Relaxed structures from a DFT study of gaseous RuF2(NH2); name: amidodifluororuthenium

They can include metastable forms and fragments. An ion may have rearranged or come apart. Learned potentials proposed many of the starting structures.

The neutral form of RuF2(NH2) (2 F, 2 H, 1 N and 1 Ru atoms, doublet), relaxed in ωB97X-D3(BJ):
6
pbc="F F F"
Ru 0.691 -0.136 -0.395
F 1.183 -1.905 -0.647
F 1.639 1.349 -0.969
N -0.854 0.169 0.489
H -0.908 0.274 1.495
H -1.752 0.249 0.028

The cation of RuF2(NH2) (2 F, 2 H, 1 N and 1 Ru atoms, charge +1, triplet), relaxed in ωB97X-D3(BJ):
6
pbc="F F F"
Ru 0.765 0.078 0.418
F 0.483 0.035 2.177
F 2.085 0.233 -0.769
N -0.789 -0.082 -0.435
H -1.179 -0.986 -0.704
H -1.365 0.723 -0.687

The anion of RuF2(NH2) (2 F, 2 H, 1 N and 1 Ru atoms, charge -1, triplet), relaxed in ωB97X-D3(BJ):
6
pbc="F F F"
Ru 0.917 -0.241 -0.288
F 1.242 -2.146 -0.294
F 1.23 1.657 -0.488
N -0.923 -0.098 0.302
H -0.982 0.442 1.162
H -1.485 0.386 -0.395
